Relaxed structures from a DFT study of a free-standing (011) film of 8 cation layers cut from polar orthorhombic (Pca21) HfO2; polar axis c, with 2 H2O taken up on each face and 1 × (H⁺ taken off on the positive face and H⁺ added on the negative face) per 37 Å² cell

They can include metastable forms, forms that only their symmetry keeps from distorting, and reference structures, such as a clean host or a free molecule. Many lattices were held, and may come from another functional. Learned potentials proposed many of the starting structures, and made any amorphous part.

A film (8 H, 16 Hf and 36 O atoms), relaxed in r2SCAN+rVV10:
60
Lattice="5.2247 0 0 0 7.1084 0 0 0 31.7" pbc="T T F"
H 0.075 3.252 6.994
H 0.215 5.673 7.654
O 0.108 3.787 7.788
O 0.18 6.589 7.977
H 2.787 4.494 9.035
O 3.949 1.63 9.547
Hf 5.165 3.352 9.71
Hf 0.12 0.141 9.785
O 1.31 1.843 9.791
O 3.287 4.443 9.858
O 0.732 5.15 10.327
Hf 2.783 1.676 11.286
O 3.902 6.865 11.274
O 1.32 0.119 11.622
Hf 2.367 5.345 11.574
O 4.502 2.808 11.709
O 1.879 3.337 12.125
O 3.83 5.119 13.111
Hf 5.001 6.994 13.171
Hf 0.159 3.542 13.344
O 3.258 1.012 13.386
O 1.22 5.422 13.398
O 0.647 1.541 13.975
O 3.977 3.332 14.9
Hf 2.776 5.184 14.967
Hf 2.433 1.746 15.074
O 1.375 3.621 15.187
O 4.534 6.354 15.173
O 1.933 6.871 15.719
O 3.837 1.548 16.663
Hf 5.043 3.393 16.759
Hf 0.165 7.085 16.849
O 1.225 1.833 16.964
O 3.285 4.567 16.969
O 0.671 5.092 17.481
O 3.972 6.855 18.405
Hf 2.773 1.625 18.511
Hf 2.414 5.275 18.642
O 1.36 0.038 18.734
O 4.53 2.788 18.76
O 1.919 3.308 19.275
O 3.845 5.126 20.243
Hf 5.032 6.939 20.228
O 3.286 0.953 20.481
Hf 0.136 3.476 20.515
O 1.198 5.366 20.56
O 0.663 1.479 21.025
O 3.853 3.217 21.862
Hf 2.753 4.996 22.011
Hf 2.413 1.752 22.125
O 1.387 3.526 22.309
O 4.505 6.353 22.384
H 0.958 6.646 22.809
O 1.927 6.806 22.823
H 4.28 7.032 23.038
O 3.187 1.8 24.039
O 3.275 4.468 24.177
H 3.246 3.461 24.25
H 4.207 4.688 24.296
H 2.786 1.236 24.706

A film (8 H, 16 Hf and 36 O atoms), relaxed in r2SCAN+rVV10:
60
Lattice="5.2247 0 0 0 7.1084 0 0 0 31.8" pbc="T T F"
H 0.076 3.255 7.023
H 0.219 5.675 7.683
O 0.113 3.789 7.817
O 0.184 6.59 8.006
H 2.788 4.496 9.063
O 3.951 1.631 9.576
Hf 5.167 3.353 9.739
Hf 0.122 0.142 9.815
O 1.312 1.844 9.82
O 3.289 4.445 9.886
O 0.733 5.151 10.356
Hf 2.784 1.677 11.315
O 3.903 6.866 11.303
Hf 2.369 5.346 11.602
O 1.321 0.12 11.651
O 4.503 2.81 11.737
O 1.881 3.339 12.154
O 3.832 5.121 13.14
Hf 5.002 6.995 13.2
O 3.26 1.014 13.415
Hf 0.16 3.543 13.373
O 1.221 5.423 13.427
O 0.648 1.542 14.003
O 3.979 3.333 14.93
Hf 2.778 5.185 14.996
Hf 2.434 1.748 15.103
O 1.377 3.623 15.216
O 4.536 6.356 15.203
O 1.934 6.872 15.748
O 3.838 1.55 16.691
Hf 5.045 3.394 16.79
Hf 0.166 7.088 16.878
O 1.227 1.835 16.991
O 3.286 4.566 16.999
O 0.672 5.094 17.511
O 3.969 6.857 18.436
Hf 2.774 1.63 18.539
Hf 2.414 5.278 18.669
O 1.362 0.041 18.762
O 4.535 2.782 18.791
O 1.918 3.312 19.305
O 3.858 5.116 20.264
Hf 5.034 6.943 20.255
O 3.289 0.967 20.511
Hf 0.14 3.476 20.553
O 1.211 5.374 20.592
O 0.67 1.472 21.061
O 3.867 3.231 21.935
Hf 2.764 4.999 22.033
Hf 2.421 1.752 22.161
O 1.394 3.518 22.31
O 4.498 6.363 22.379
H 0.956 6.633 22.837
O 1.923 6.792 22.89
H 4.303 6.998 23.083
O 3.168 1.817 24.09
O 3.155 4.494 24.232
H 3.224 3.489 24.296
H 2.763 1.239 24.741
H 2.402 4.743 24.777

A film (8 H, 16 Hf and 36 O atoms), relaxed in r2SCAN+rVV10:
60
Lattice="5.2247 0 0 0 7.1084 0 0 0 31.9" pbc="T T F"
H 0.096 3.257 7.011
H 0.25 5.677 7.673
O 0.129 3.79 7.806
O 0.224 6.593 7.998
H 2.797 4.492 9.054
O 3.965 1.63 9.563
Hf 5.179 3.353 9.727
Hf 0.138 0.143 9.805
O 1.326 1.846 9.812
O 3.301 4.444 9.875
O 0.745 5.149 10.348
Hf 2.798 1.677 11.305
O 3.917 6.866 11.293
O 1.336 0.12 11.64
Hf 2.382 5.345 11.592
O 4.518 2.808 11.726
O 1.896 3.338 12.146
O 3.846 5.12 13.129
Hf 5.015 6.995 13.19
O 3.272 1.012 13.405
Hf 0.173 3.544 13.362
O 1.235 5.424 13.416
O 0.661 1.542 13.994
O 3.991 3.332 14.918
Hf 2.79 5.185 14.984
Hf 2.446 1.748 15.093
O 1.387 3.624 15.206
O 4.547 6.357 15.192
O 1.945 6.87 15.742
O 3.847 1.552 16.684
Hf 5.057 3.392 16.778
Hf 0.175 7.092 16.87
O 1.24 1.837 16.98
O 3.299 4.563 16.985
O 0.678 5.094 17.502
O 3.978 6.863 18.427
Hf 2.784 1.629 18.536
Hf 2.427 5.292 18.646
O 1.37 0.049 18.745
O 4.552 2.764 18.788
O 1.928 3.319 19.292
O 3.88 5.09 20.209
Hf 5.044 6.947 20.257
O 3.29 0.945 20.521
Hf 0.165 3.493 20.529
O 1.256 5.404 20.576
O 0.705 1.485 21.054
O 3.88 3.219 21.92
Hf 2.798 5.011 21.993
Hf 2.421 1.767 22.168
O 1.411 3.555 22.294
O 4.509 6.337 22.307
H 0.082 6.437 22.852
O 1.925 6.814 22.94
H 2.315 6.817 23.823
O 2.854 2.005 24.208
O 3.196 4.564 24.197
H 3.05 3.544 24.282
H 4.144 4.678 24.335
H 2.222 1.759 24.889
